Relaxed structures from a DFT study of Ir on Al's site in AlN (P63mc)

They can include metastable forms and reference structures, such as a clean host or a free molecule. Learned potentials proposed many of the starting structures, and made any amorphous part.

A periodic cell (Al149IrN150, charge +2), relaxed in r2SCAN:
300
Lattice="15.5355 0 0 -7.7677 13.4541 0 0 0 14.9367" pbc="T T T"
Al 0.017 1.804 0.002
Al 3.106 1.796 0
Al 6.195 1.804 0.002
Al 9.253 1.849 0.036
Al 12.495 1.849 0.036
Al -1.546 4.496 0.002
Al 1.555 4.484 0
Al 4.658 4.484 0
Al 7.758 4.496 0.002
Al 10.874 4.498 0.005
Al -3.11 7.177 0
Al -0.006 7.162 0.002
Al 3.106 7.155 0.002
Al 6.219 7.162 0.002
Al 9.323 7.177 0
Al 1.539 9.781 0.036
Al 4.674 9.781 0.036
Al -4.661 9.863 0
Al -1.566 9.86 0.005
Al 7.778 9.86 0.005
Al -6.201 12.559 0.002
Al -3.122 12.559 0.002
Al -0.082 12.588 0.036
Al 6.294 12.588 0.036
N 3.106 12.557 1.826
N -0.002 1.793 1.899
N 3.106 1.794 1.898
N 6.215 1.793 1.899
N 9.315 1.797 1.907
N 12.433 1.797 1.907
N -1.554 4.485 1.899
N 1.553 4.485 1.898
N 4.66 4.485 1.898
N 7.767 4.485 1.899
N 10.874 4.483 1.901
N -3.107 7.175 1.899
N -0.001 7.176 1.899
N 3.106 7.177 1.899
N 6.213 7.176 1.899
N 9.32 7.175 1.899
N -4.661 9.867 1.899
N -1.553 9.867 1.901
N 1.553 9.86 1.907
N 4.66 9.86 1.907
N 7.766 9.867 1.901
N -6.215 12.557 1.899
N -3.108 12.557 1.899
N -0.006 12.56 1.907
N 6.219 12.56 1.907
Al 1.557 0.898 2.494
Al 4.656 0.898 2.494
Al 7.756 0.904 2.512
Al 10.874 0.933 2.492
Al 13.992 0.904 2.512
Al 0.002 3.591 2.494
Al 3.106 3.588 2.491
Al 6.211 3.591 2.494
Al 9.318 3.604 2.505
Al 12.43 3.604 2.505
Al -1.556 6.28 2.494
Al 1.552 6.275 2.494
Al 4.661 6.275 2.494
Al 7.769 6.28 2.494
Al 10.874 6.283 2.493
Al -3.111 8.967 2.493
Al -0.013 8.96 2.505
Al 3.106 8.957 2.512
Al 6.226 8.96 2.505
Al 9.324 8.967 2.493
Al 1.522 11.642 2.492
Al 4.691 11.642 2.492
Al -4.661 11.658 2.494
Al -1.569 11.654 2.505
Al 7.782 11.654 2.505
N 1.552 0.897 4.39
N 4.661 0.897 4.39
N 7.768 0.896 4.4
N 10.874 0.885 4.378
N 13.98 0.896 4.4
N -0.001 3.587 4.39
N 3.106 3.588 4.389
N 6.214 3.587 4.39
N 9.322 3.585 4.396
N 12.426 3.585 4.396
N -1.554 6.279 4.39
N 1.553 6.279 4.39
N 4.66 6.279 4.39
N 7.767 6.279 4.39
N 10.874 6.278 4.39
N -3.107 8.97 4.39
N 0.001 8.972 4.396
N 3.106 8.971 4.4
N 6.212 8.972 4.396
N 9.32 8.97 4.39
N -4.661 11.661 4.39
N -1.551 11.661 4.396
N 1.564 11.667 4.378
N 4.649 11.667 4.378
N 7.764 11.661 4.396
Al 0.005 1.797 4.986
Al 3.106 1.795 4.981
Al 6.208 1.797 4.986
Al 9.319 1.795 4.989
Al 12.429 1.795 4.989
Al -1.551 4.486 4.984
Al 1.554 4.484 4.981
Al 4.659 4.484 4.981
Al 7.764 4.486 4.984
Al 10.874 4.489 4.986
Al -3.108 7.176 4.982
Al 0 7.173 4.984
Al 3.106 7.169 4.986
Al 6.213 7.173 4.984
Al 9.321 7.176 4.982
Al -4.661 9.866 4.982
Al -1.558 9.864 4.986
Al 1.553 9.865 4.989
Al 4.66 9.865 4.989
Al 7.771 9.864 4.986
Al -6.212 12.559 4.984
Al -3.11 12.559 4.984
Al -0.002 12.558 4.989
Al 3.106 12.557 5.001
Al 6.215 12.558 4.989
N -0.001 1.794 6.882
N 3.106 1.794 6.879
N 6.213 1.794 6.882
N 9.326 1.791 6.888
N 12.423 1.791 6.888
N -1.554 4.484 6.881
N 1.553 4.485 6.879
N 4.66 4.485 6.879
N 7.767 4.484 6.881
N 10.874 4.486 6.882
N -3.108 7.176 6.88
N 0 7.176 6.881
N 3.106 7.176 6.882
N 6.213 7.176 6.881
N 9.321 7.176 6.88
N -4.661 9.867 6.88
N -1.555 9.866 6.882
N 1.553 9.872 6.888
N 4.66 9.872 6.888
N 7.768 9.866 6.882
N -6.215 12.558 6.881
N -3.107 12.558 6.881
N 0.004 12.554 6.888
N 3.106 12.557 6.898
N 6.208 12.554 6.888
Al 1.555 0.898 7.469
Al 4.658 0.898 7.469
Al 7.763 0.899 7.468
Al 10.874 0.899 7.484
Al 13.985 0.899 7.468
Al 0.001 3.589 7.469
Al 3.106 3.588 7.468
Al 6.212 3.589 7.469
Al 9.32 3.593 7.468
Al 12.428 3.593 7.468
Al -1.555 6.279 7.468
Al 1.552 6.276 7.469
Al 4.66 6.276 7.469
Al 7.768 6.279 7.468
Al 10.874 6.281 7.469
Al -3.11 8.968 7.469
Al -0.005 8.966 7.468
Al 3.106 8.965 7.468
Al 6.218 8.966 7.468
Al 9.323 8.968 7.469
Al -4.661 11.659 7.468
Al -1.559 11.658 7.468
Al 1.551 11.659 7.484
Al 4.662 11.659 7.484
Al 7.772 11.658 7.468
N 1.554 0.897 9.37
N 4.659 0.897 9.37
N 7.764 0.899 9.369
N 10.874 0.894 9.402
N 13.984 0.899 9.369
N 0 3.589 9.37
N 3.106 3.588 9.369
N 6.213 3.589 9.37
N 9.32 3.591 9.369
N 12.428 3.591 9.369
N -1.555 6.279 9.368
N 1.552 6.278 9.37
N 4.66 6.278 9.37
N 7.768 6.279 9.368
N 10.874 6.28 9.369
N -3.109 8.969 9.369
N -0.003 8.968 9.369
N 3.106 8.966 9.369
N 6.216 8.968 9.369
N 9.321 8.969 9.369
N -4.661 11.659 9.368
N -1.557 11.659 9.369
N 1.556 11.662 9.402
N 4.657 11.662 9.402
N 7.77 11.659 9.369
Al 9.306 1.806 9.946
Al 12.442 1.806 9.946
Al 1.55 9.848 9.946
Al 4.663 9.848 9.946
Al -0.018 12.564 9.946
Al 6.231 12.564 9.946
Al 0.007 1.798 9.955
Al 3.106 1.796 9.956
Al 6.206 1.798 9.955
Al -1.551 4.489 9.953
Al 1.554 4.484 9.956
Al 4.658 4.484 9.956
Al 7.764 4.489 9.953
Al 10.874 4.49 9.953
Al -3.109 7.176 9.955
Al -0.002 7.171 9.953
Al 3.106 7.167 9.955
Al 6.215 7.171 9.953
Al 9.321 7.176 9.955
Al -4.661 9.866 9.955
Al -1.559 9.864 9.953
Al 7.772 9.864 9.953
Al -6.21 12.558 9.953
Al -3.113 12.558 9.953
Al 3.106 12.557 9.956
N 0.002 1.795 11.859
N 3.106 1.795 11.857
N 6.211 1.795 11.859
N 9.308 1.803 11.853
N 12.44 1.803 11.853
N -1.551 4.487 11.856
N 1.554 4.484 11.857
N 4.659 4.484 11.857
N 7.764 4.487 11.856
N 10.874 4.485 11.857
N -3.108 7.176 11.857
N -0.001 7.172 11.856
N 3.106 7.173 11.859
N 6.214 7.172 11.856
N 9.321 7.176 11.857
N -4.661 9.866 11.857
N -1.554 9.867 11.857
N 1.552 9.851 11.853
N 4.661 9.851 11.853
N 7.767 9.867 11.857
N -6.212 12.559 11.856
N -3.111 12.559 11.856
N -0.014 12.564 11.853
N 6.227 12.564 11.853
N 3.106 12.557 11.958
Al 1.558 0.898 12.443
Al 4.655 0.898 12.443
Al 7.754 0.904 12.439
Al 13.994 0.904 12.439
Al 10.874 0.951 12.364
Al 0.003 3.592 12.443
Al 3.106 3.588 12.445
Al 6.21 3.592 12.443
Al 9.315 3.604 12.437
Al 12.433 3.604 12.437
Al -1.556 6.28 12.441
Al 1.551 6.274 12.443
Al 4.662 6.274 12.443
Al 7.769 6.28 12.441
Al 10.874 6.283 12.443
Al -3.112 8.967 12.443
Al -0.012 8.957 12.437
Al 3.106 8.955 12.439
Al 6.225 8.957 12.437
Al 9.324 8.967 12.443
Al 1.506 11.633 12.364
Al 4.707 11.633 12.364
Al -4.661 11.658 12.441
Al -1.571 11.657 12.437
Al 7.784 11.657 12.437
N 1.553 0.895 14.346
N 4.66 0.895 14.346
N 7.768 0.896 14.348
N 13.98 0.896 14.348
N 10.874 0.982 14.319
N -0.003 3.589 14.346
N 3.106 3.588 14.346
N 6.215 3.589 14.346
N 9.322 3.596 14.343
N 12.427 3.596 14.343
N -1.558 6.281 14.343
N 1.551 6.28 14.346
N 4.662 6.28 14.346
N 7.77 6.281 14.343
N 10.874 6.28 14.345
N -3.109 8.969 14.345
N -0.008 8.966 14.343
N 3.106 8.971 14.348
N 6.221 8.966 14.343
N 9.321 8.969 14.345
N 1.479 11.618 14.319
N 4.733 11.618 14.319
N -4.661 11.656 14.343
N -1.561 11.656 14.343
N 7.773 11.656 14.343
Ir 3.106 12.557 14.726

A periodic cell (Al149IrN150, charge +1, net moment 1 μB), relaxed in r2SCAN:
300
Lattice="15.5355 0 0 -7.7677 13.4541 0 0 0 14.9367" pbc="T T T"
Al 3.108 1.793 -0.001
Al 6.213 1.794 -0.001
Al 12.427 1.79 -0.001
Al 4.661 4.484 -0.001
Al -3.102 7.173 0.022
Al 1.556 9.869 -0.001
Al 4.658 9.869 -0.001
Al 3.105 12.558 0
Al 6.211 12.558 -0.001
N 0.001 1.786 1.896
N 3.107 1.792 1.9
N 6.213 1.794 1.9
N 9.319 1.794 1.899
N 12.426 1.795 1.902
N -1.547 4.463 1.89
N 1.556 4.483 1.901
N 4.662 4.485 1.9
N 7.767 4.488 1.9
N 10.873 4.479 1.899
N 0.022 7.18 1.89
N 3.114 7.178 1.896
N 6.21 7.18 1.896
N 9.304 7.188 1.887
N -4.68 9.875 1.887
N -1.55 9.87 1.899
N 1.551 9.868 1.902
N 4.656 9.87 1.899
N 7.757 9.872 1.897
N -6.22 12.558 1.896
N -3.111 12.555 1.9
N -0.001 12.559 1.899
N 3.104 12.559 1.9
N 6.208 12.559 1.899
N -3.095 7.168 2.021
Al -1.486 6.239 2.448
Al 1.555 0.895 2.486
Al 4.66 0.898 2.489
Al 7.766 0.898 2.487
Al 10.872 0.896 2.488
Al 13.981 0.896 2.488
Al 0.013 3.571 2.487
Al 3.112 3.585 2.489
Al 6.213 3.587 2.489
Al 9.313 3.582 2.486
Al 12.429 3.583 2.487
Al 1.575 6.275 2.487
Al 4.663 6.278 2.486
Al 7.753 6.282 2.486
Al 10.823 6.264 2.451
Al -3.121 9.021 2.451
Al 0.004 8.97 2.487
Al 3.107 8.97 2.488
Al 6.206 8.973 2.487
Al 9.304 8.979 2.484
Al -4.671 11.671 2.486
Al -1.553 11.67 2.486
Al 1.552 11.663 2.488
Al 4.656 11.662 2.488
Al 7.76 11.665 2.487
N 1.558 0.894 4.387
N 4.662 0.896 4.389
N 7.766 0.898 4.388
N 10.871 0.9 4.389
N 13.98 0.9 4.39
N 0.025 3.557 4.387
N 3.115 3.583 4.389
N 6.216 3.587 4.389
N 9.315 3.587 4.387
N 12.432 3.598 4.393
N -1.361 6.168 4.36
N 1.592 6.272 4.387
N 4.666 6.276 4.387
N 7.748 6.281 4.388
N 10.738 6.259 4.362
N -0.007 8.961 4.393
N 3.103 8.969 4.39
N 6.204 8.972 4.389
N 9.297 8.983 4.387
N -3.159 9.096 4.362
N -4.673 11.676 4.388
N -1.556 11.665 4.387
N 1.549 11.661 4.389
N 4.655 11.663 4.389
N 7.76 11.668 4.389
Ir -3.044 7.139 4.761
Al 0.009 1.774 4.983
Al 3.11 1.791 4.979
Al 6.213 1.794 4.979
Al 9.316 1.789 4.981
Al 12.425 1.787 4.981
Al -1.517 4.405 5.01
Al 10.863 4.449 4.999
Al 1.568 4.476 4.981
Al 4.664 4.483 4.979
Al 7.76 4.487 4.981
Al 0.087 7.183 5.01
Al 3.129 7.177 4.983
Al 6.201 7.18 4.982
Al 9.252 7.212 5.005
Al -4.727 9.907 5.005
Al -1.528 9.894 4.999
Al 1.558 9.872 4.981
Al 4.654 9.872 4.98
Al 7.743 9.88 4.981
Al -6.225 12.566 4.982
Al -3.113 12.562 4.981
Al 0.001 12.563 4.981
Al 3.104 12.559 4.98
Al 6.206 12.56 4.98
N -3.088 7.164 6.828
N 0.002 1.788 6.883
N 3.107 1.791 6.879
N 6.214 1.794 6.879
N 9.32 1.796 6.88
N 12.427 1.796 6.879
N -1.545 4.469 6.89
N 1.557 4.482 6.882
N 4.663 4.485 6.879
N 7.769 4.488 6.88
N 10.876 4.483 6.881
N 0.018 7.175 6.89
N 3.112 7.176 6.883
N 6.213 7.178 6.882
N 9.312 7.184 6.887
N -4.673 9.869 6.887
N -1.551 9.866 6.881
N 1.551 9.866 6.879
N 4.657 9.869 6.879
N 7.762 9.869 6.881
N -6.217 12.556 6.882
N -3.109 12.554 6.88
N -0.003 12.557 6.88
N 3.104 12.559 6.879
N 6.21 12.559 6.879
Al 1.556 0.895 7.474
Al 4.661 0.897 7.47
Al 7.766 0.898 7.471
Al 10.873 0.897 7.471
Al 13.981 0.896 7.472
Al 0.014 3.576 7.482
Al 3.113 3.584 7.471
Al 6.214 3.587 7.47
Al 9.315 3.585 7.476
Al 12.429 3.582 7.482
Al -1.524 6.261 7.462
Al 1.57 6.272 7.482
Al 4.663 6.277 7.474
Al 7.759 6.278 7.479
Al 10.859 6.274 7.452
Al -3.111 8.985 7.452
Al 0.005 8.971 7.482
Al 3.107 8.971 7.472
Al 6.208 8.972 7.473
Al 9.309 8.976 7.486
Al -4.665 11.668 7.479
Al -1.555 11.666 7.476
Al 1.553 11.662 7.471
Al 4.657 11.662 7.471
Al 7.762 11.664 7.473
N 1.554 0.896 9.372
N 4.661 0.895 9.369
N 7.768 0.897 9.37
N 10.874 0.898 9.369
N 13.981 0.898 9.37
N 0.002 3.587 9.377
N 3.109 3.586 9.369
N 6.216 3.587 9.369
N 9.324 3.591 9.372
N 12.429 3.589 9.376
N -1.557 6.28 9.358
N 1.555 6.277 9.377
N 4.662 6.278 9.372
N 7.77 6.279 9.374
N 10.884 6.285 9.351
N -3.108 8.957 9.351
N -0.001 8.968 9.376
N 3.105 8.97 9.37
N 6.212 8.97 9.37
N 9.319 8.971 9.379
N -4.66 11.658 9.374
N -1.555 11.656 9.372
N 1.552 11.66 9.369
N 4.658 11.661 9.369
N 7.766 11.661 9.37
Al 0 1.79 9.962
Al 3.109 1.793 9.96
Al 6.214 1.794 9.959
Al 9.321 1.794 9.961
Al 12.427 1.792 9.962
Al -1.552 4.484 9.963
Al 1.559 4.482 9.964
Al 4.662 4.484 9.96
Al 7.766 4.484 9.962
Al 10.876 4.488 9.96
Al -3.105 7.174 9.968
Al 0.001 7.174 9.963
Al 3.11 7.177 9.962
Al 6.213 7.177 9.961
Al 9.323 7.176 9.96
Al -4.66 9.864 9.96
Al -1.556 9.863 9.96
Al 1.555 9.868 9.962
Al 4.658 9.868 9.96
Al 7.762 9.869 9.962
Al -6.216 12.557 9.961
Al -3.107 12.558 9.962
Al 0 12.557 9.961
Al 3.106 12.558 9.96
Al 6.211 12.558 9.96
N -0.001 1.793 11.86
N 3.108 1.793 11.859
N 6.214 1.794 11.859
N 9.321 1.795 11.859
N 12.427 1.795 11.86
N -1.553 4.489 11.865
N 1.556 4.483 11.861
N 4.661 4.484 11.859
N 7.767 4.484 11.859
N 10.875 4.492 11.863
N -3.106 7.174 11.868
N -0.003 7.172 11.865
N 3.108 7.176 11.86
N 6.215 7.177 11.859
N 9.327 7.173 11.863
N -4.655 9.862 11.863
N -1.56 9.862 11.863
N 1.552 9.867 11.86
N 4.659 9.868 11.859
N 7.766 9.867 11.859
N -6.215 12.556 11.859
N -3.107 12.557 11.859
N -0.001 12.556 11.859
N 3.105 12.558 11.859
N 6.212 12.558 11.859
Al 1.554 0.896 12.447
Al 4.661 0.898 12.448
Al 7.767 0.897 12.447
Al 10.873 0.897 12.448
Al 13.981 0.896 12.448
Al 0.004 3.585 12.446
Al 3.11 3.586 12.449
Al 6.214 3.587 12.448
Al 9.319 3.588 12.447
Al 12.428 3.586 12.446
Al 1.558 6.276 12.446
Al 4.661 6.278 12.447
Al 7.765 6.277 12.445
Al 0.001 8.97 12.446
Al 3.107 8.97 12.448
Al 6.211 8.971 12.447
Al 9.318 8.971 12.442
Al -4.661 11.662 12.445
Al -1.555 11.662 12.447
Al 1.553 11.661 12.448
Al 4.659 11.661 12.448
Al 7.765 11.662 12.447
Al -1.553 6.278 12.46
Al 10.877 6.28 12.461
Al -3.108 8.967 12.461
N 1.555 0.897 14.346
N 4.661 0.896 14.348
N 7.767 0.897 14.347
N 10.873 0.898 14.349
N 13.98 0.898 14.348
N 0.004 3.585 14.345
N 3.109 3.586 14.348
N 6.215 3.587 14.348
N 9.32 3.589 14.348
N 12.427 3.586 14.347
N 1.557 6.276 14.345
N 4.661 6.277 14.346
N 7.766 6.278 14.344
N 0 8.971 14.347
N 3.105 8.97 14.348
N 6.21 8.971 14.346
N 9.315 8.973 14.341
N -4.662 11.662 14.344
N -1.555 11.66 14.348
N 1.552 11.661 14.349
N 4.658 11.662 14.348
N 7.765 11.663 14.346
N -1.556 6.28 14.376
N 10.882 6.284 14.377
N -3.109 8.96 14.377
Al 0.001 1.789 14.933
Al 9.319 1.793 14.934
Al -1.55 4.469 14.928
Al 1.557 4.482 14.935
Al 7.765 4.485 14.935
Al 10.873 4.475 14.933
Al 0.015 7.18 14.928
Al 3.111 7.176 14.933
Al 6.211 7.177 14.933
Al 9.307 7.184 14.927
Al -4.675 9.874 14.927
Al -1.546 9.872 14.933
Al 7.76 9.871 14.933
Al -6.218 12.559 14.933
Al -3.109 12.559 14.935
Al 0 12.559 14.934

A periodic cell (Al149IrN150, net moment 2 μB), relaxed in r2SCAN:
300
Lattice="15.5355 0 0 -7.7677 13.4541 0 0 0 14.9367" pbc="T T T"
Al 0.007 1.799 0.001
Al 3.106 1.797 0.002
Al 6.205 1.799 0.001
Al 9.288 1.831 0.014
Al 12.459 1.832 0.014
Al -1.546 4.496 0.004
Al 1.555 4.483 0.002
Al 4.657 4.483 0.002
Al 7.757 4.496 0.004
Al 10.874 4.487 -0.001
Al -3.109 7.176 0
Al -0.006 7.162 0.004
Al 3.106 7.166 0.001
Al 6.218 7.162 0.004
Al 9.32 7.176 0
Al 1.536 9.82 0.014
Al 4.676 9.82 0.014
Al -4.662 9.866 0
Al -1.557 9.865 -0.001
Al 7.769 9.865 -0.001
Al -6.201 12.56 0.004
Al -3.123 12.56 0.004
Al -0.05 12.566 0.014
Al 6.262 12.566 0.014
N 0.001 1.795 1.902
N 3.106 1.796 1.902
N 6.211 1.795 1.902
N 9.31 1.803 1.908
N 12.437 1.803 1.908
N -1.551 4.487 1.905
N 1.553 4.484 1.902
N 4.658 4.484 1.902
N 7.763 4.488 1.905
N 10.874 4.485 1.902
N -3.108 7.175 1.902
N -0.002 7.171 1.905
N 3.106 7.173 1.902
N 6.213 7.171 1.905
N 9.319 7.175 1.902
N -4.662 9.867 1.902
N -1.555 9.866 1.902
N 1.549 9.854 1.908
N 4.662 9.854 1.908
N 7.767 9.866 1.902
N -6.211 12.559 1.905
N -3.113 12.559 1.905
N -0.014 12.561 1.908
N 3.105 12.557 1.905
N 6.225 12.561 1.908
Al 1.554 0.898 2.492
Al 4.658 0.898 2.492
Al 7.763 0.899 2.497
Al 10.873 0.914 2.471
Al 13.984 0.899 2.497
Al 0 3.589 2.492
Al 3.106 3.588 2.492
Al 6.211 3.589 2.492
Al 9.318 3.595 2.495
Al 12.429 3.595 2.495
Al -1.556 6.279 2.494
Al 1.552 6.277 2.492
Al 4.659 6.277 2.492
Al 7.767 6.279 2.494
Al 10.873 6.28 2.489
Al -3.109 8.969 2.489
Al -0.006 8.964 2.495
Al 3.106 8.966 2.497
Al 6.218 8.964 2.495
Al 9.321 8.969 2.489
Al -4.662 11.66 2.494
Al -1.562 11.659 2.495
Al 1.537 11.652 2.472
Al 4.674 11.652 2.471
Al 7.773 11.659 2.495
N 1.553 0.898 4.392
N 4.659 0.897 4.392
N 7.766 0.897 4.396
N 10.873 0.894 4.378
N 13.981 0.897 4.396
N -0.001 3.588 4.392
N 3.106 3.588 4.392
N 6.212 3.588 4.392
N 9.32 3.589 4.394
N 12.427 3.589 4.394
N -1.556 6.279 4.393
N 1.552 6.278 4.392
N 4.659 6.278 4.392
N 7.767 6.279 4.393
N 10.873 6.279 4.39
N -3.109 8.969 4.39
N -0.002 8.969 4.394
N 3.106 8.969 4.396
N 6.214 8.969 4.394
N 9.32 8.969 4.39
N -4.662 11.66 4.393
N -1.555 11.66 4.394
N 1.555 11.662 4.379
N 4.656 11.662 4.378
N 7.767 11.66 4.394
Al 0 1.795 4.981
Al 3.106 1.795 4.981
Al 6.212 1.795 4.981
Al 9.322 1.793 4.978
Al 12.425 1.793 4.978
Al -1.554 4.485 4.981
Al 1.553 4.485 4.981
Al 4.659 4.485 4.981
Al 7.766 4.485 4.981
Al 10.873 4.487 4.981
Al -3.109 7.176 4.98
Al -0.001 7.175 4.981
Al 3.106 7.174 4.981
Al 6.213 7.175 4.981
Al 9.321 7.176 4.98
Al -4.662 9.866 4.98
Al -1.557 9.865 4.981
Al 1.552 9.869 4.978
Al 4.659 9.869 4.978
Al 7.768 9.865 4.981
Al -6.215 12.558 4.981
Al -3.109 12.558 4.981
Al 0.001 12.556 4.978
Al 3.106 12.557 4.978
Al 6.211 12.556 4.978
N -0.001 1.794 6.879
N 3.106 1.794 6.88
N 6.212 1.794 6.879
N 9.324 1.792 6.882
N 12.423 1.792 6.882
N -1.554 4.485 6.88
N 1.552 4.485 6.88
N 4.659 4.485 6.88
N 7.766 4.485 6.88
N 10.873 4.486 6.879
N -3.109 7.176 6.88
N -0.001 7.175 6.88
N 3.106 7.175 6.879
N 6.212 7.175 6.88
N 9.32 7.176 6.88
N -4.662 9.866 6.88
N -1.556 9.866 6.879
N 1.552 9.871 6.882
N 4.66 9.871 6.882
N 7.768 9.866 6.879
N -6.216 12.558 6.88
N -3.108 12.558 6.88
N 0.002 12.555 6.882
N 3.106 12.557 6.881
N 6.209 12.555 6.882
Al 1.553 0.897 7.469
Al 4.659 0.897 7.469
Al 7.766 0.898 7.465
Al 10.873 0.893 7.479
Al 13.981 0.898 7.464
Al -0.001 3.588 7.469
Al 3.106 3.588 7.469
Al 6.212 3.588 7.469
Al 9.321 3.589 7.466
Al 12.426 3.589 7.466
Al -1.555 6.279 7.468
Al 1.552 6.278 7.469
Al 4.659 6.278 7.469
Al 7.767 6.279 7.468
Al 10.873 6.279 7.47
Al -3.109 8.969 7.47
Al -0.003 8.969 7.466
Al 3.106 8.969 7.465
Al 6.214 8.97 7.466
Al 9.32 8.969 7.47
Al -4.662 11.66 7.468
Al -1.556 11.659 7.466
Al 1.556 11.662 7.479
Al 4.656 11.662 7.479
Al 7.767 11.659 7.466
N 1.553 0.897 9.367
N 4.659 0.897 9.367
N 7.763 0.899 9.362
N 10.873 0.889 9.39
N 13.984 0.899 9.362
N -0.001 3.588 9.367
N 3.106 3.588 9.368
N 6.212 3.588 9.367
N 9.32 3.59 9.365
N 12.427 3.59 9.365
N -1.556 6.279 9.367
N 1.552 6.278 9.367
N 4.659 6.278 9.367
N 7.767 6.279 9.367
N 10.873 6.279 9.37
N -3.109 8.969 9.37
N -0.004 8.969 9.365
N 3.106 8.966 9.362
N 6.215 8.969 9.365
N 9.32 8.97 9.37
N -4.662 11.659 9.367
N -1.557 11.659 9.365
N 1.559 11.664 9.39
N 4.652 11.664 9.39
N 7.768 11.659 9.365
Al 0.001 1.795 9.957
Al 3.106 1.794 9.958
Al 6.21 1.795 9.957
Al 9.312 1.799 9.953
Al 12.435 1.799 9.953
Al -1.554 4.486 9.956
Al 1.552 4.485 9.958
Al 4.659 4.485 9.958
Al 7.766 4.486 9.956
Al 10.873 4.485 9.959
Al -3.108 7.176 9.959
Al -0.002 7.174 9.956
Al 3.106 7.173 9.957
Al 6.213 7.174 9.956
Al 9.32 7.176 9.959
Al -4.662 9.867 9.959
Al -1.555 9.866 9.959
Al 1.552 9.857 9.953
Al 4.66 9.857 9.953
Al 7.767 9.866 9.959
Al -6.214 12.558 9.956
Al -3.11 12.558 9.956
Al -0.01 12.562 9.953
Al 3.106 12.557 9.996
Al 6.221 12.562 9.953
N 9.306 1.804 11.845
N 12.441 1.804 11.845
N 1.551 9.849 11.845
N 4.661 9.849 11.845
N -0.017 12.565 11.845
N 6.229 12.565 11.845
N 0.003 1.796 11.857
N 3.106 1.795 11.857
N 6.209 1.796 11.857
N -1.551 4.488 11.854
N 1.553 4.484 11.857
N 4.658 4.484 11.857
N 7.762 4.488 11.854
N 10.873 4.484 11.86
N -3.108 7.176 11.859
N -0.002 7.171 11.854
N 3.106 7.171 11.857
N 6.213 7.171 11.854
N 9.32 7.176 11.859
N -4.662 9.867 11.859
N -1.554 9.867 11.86
N 7.766 9.867 11.86
N -6.211 12.56 11.854
N -3.113 12.56 11.854
N 3.106 12.557 11.972
Al 1.554 0.898 12.447
Al 4.657 0.898 12.447
Al 7.762 0.9 12.446
Al 13.985 0.9 12.446
Al 10.874 0.955 12.44
Al 0 3.59 12.447
Al 3.106 3.588 12.447
Al 6.211 3.59 12.447
Al -1.555 6.279 12.447
Al 1.552 6.277 12.447
Al 4.66 6.277 12.447
Al 7.766 6.279 12.447
Al 10.873 6.279 12.45
Al -3.109 8.969 12.45
Al 3.106 8.964 12.446
Al 9.321 8.969 12.45
Al 1.502 11.631 12.44
Al 4.71 11.632 12.44
Al -4.662 11.661 12.447
Al 9.313 3.596 12.451
Al 12.434 3.596 12.451
Al -0.005 8.96 12.451
Al 6.217 8.96 12.451
Al -1.565 11.662 12.451
Al 7.777 11.662 12.451
N 1.557 0.899 14.348
N 4.655 0.899 14.348
N 7.757 0.903 14.346
N 13.99 0.903 14.346
N 10.874 1.129 14.309
N 0.003 3.591 14.348
N 3.106 3.588 14.347
N 6.209 3.591 14.348
N 9.302 3.619 14.348
N 12.445 3.619 14.348
N -1.556 6.279 14.347
N 1.552 6.274 14.348
N 4.66 6.274 14.348
N 7.767 6.279 14.347
N 10.873 6.282 14.349
N -0.019 8.938 14.348
N 6.23 8.939 14.348
N -3.111 8.968 14.349
N 3.106 8.959 14.346
N 9.323 8.968 14.349
N 1.35 11.544 14.308
N 4.861 11.545 14.309
N -4.662 11.659 14.347
N -1.591 11.661 14.348
N 7.802 11.661 14.348
Ir 3.104 12.557 14.776
